Relaxed crystal structures

Ca2As2O7 (Fd-3m), relaxed in r2SCAN:
{"group": "Fd-3m", "origin": 2, "cell": {"a": 9.824}, "sites": [["Ca", "16c", 0, 0, 0], ["As", "16d", 0.5, 0.5, 0.5], ["O", "8a", 0.125, 0.125, 0.125], ["O", "48f", 0.4304, 0.125, 0.125]]}

Al2Hf2O7 (Fd-3m), relaxed in PBEsol:
{"group": "Fd-3m", "origin": 2, "cell": {"a": 9.553}, "sites": [["Hf", "16c", 0, 0, 0], ["Al", "16d", 0.5, 0.5, 0.5], ["O", "8a", 0.125, 0.125, 0.125], ["O", "48f", 0.4081, 0.125, 0.125]]}

Y2Ge2O7 (Fd-3m), relaxed in PBEsol:
{"group": "Fd-3m", "origin": 2, "cell": {"a": 9.908}, "sites": [["Y", "16c", 0, 0, 0], ["Ge", "16d", 0.5, 0.5, 0.5], ["O", "8a", 0.125, 0.125, 0.125], ["O", "48f", 0.4221, 0.125, 0.125]]}
